Relaxed surfaces of Se3Ta12Sn (P4mm)

Miller indices refer to the conventional cell with roughly a = 4.8 Å, c = 13.7 Å. A slab's termination, or an adsorbate's site, needn't be the most stable one. Unless it was free, the lattice is the bulk crystal's, which may come from another functional.

A (001) slab (3 Se, 1 Sn and 12 Ta atoms), relaxed in r2SCAN+rVV10 with the first 6 atoms held:
16
Lattice="4.7559 0 0 0 4.7559 0 0 0 25.7249" pbc="T T F"
Ta 0 0 11.868
Ta 2.378 2.378 11.855
Ta 2.378 0 13.509
Ta 0 2.378 13.509
Ta 0 0 15.129
Ta 2.378 2.378 15.055
Se 2.378 0 7.433
Se 0 2.378 7.433
Ta 0 0 8.671
Ta 2.378 2.378 8.674
Ta 2.378 0 10.29
Ta 0 2.378 10.29
Ta 2.378 0 16.684
Ta 0 2.378 16.684
Se 2.378 2.378 17.812
Sn 0 0 18.331
